Relaxed structures from a DFT study of the gas-phase protolysis BBr3 + HCOOH → BBr2OCHO + HBr

They can include metastable forms and fragments. Learned potentials proposed many of the starting structures.

A free molecule (1 B, 2 Br, 1 C, 1 H and 2 O atoms, singlet), relaxed in ωB97X-D3(BJ):
7
pbc="F F F"
O 0.467 0.313 2.387
C -0.028 0.304 1.309
H -1.027 0.702 1.051
O 0.641 -0.232 0.226
B 0.178 -0.312 -1.047
Br 1.316 -1.098 -2.346
Br -1.548 0.324 -1.58

The reactants' complex (1 B, 3 Br, 1 C, 2 H and 2 O atoms, singlet), relaxed in ωB97X-D3(BJ):
9
pbc="F F F"
Br 0.574 -0.264 2.087
B 0.497 -1.053 0.224
Br -1.23 -1.988 -0.057
Br 2.08 -2.127 -0.174
O 0.507 0.133 -0.794
C -0.241 1.13 -0.774
H -0.223 1.804 -1.642
O -1.048 1.471 0.162
H -0.916 0.893 0.968
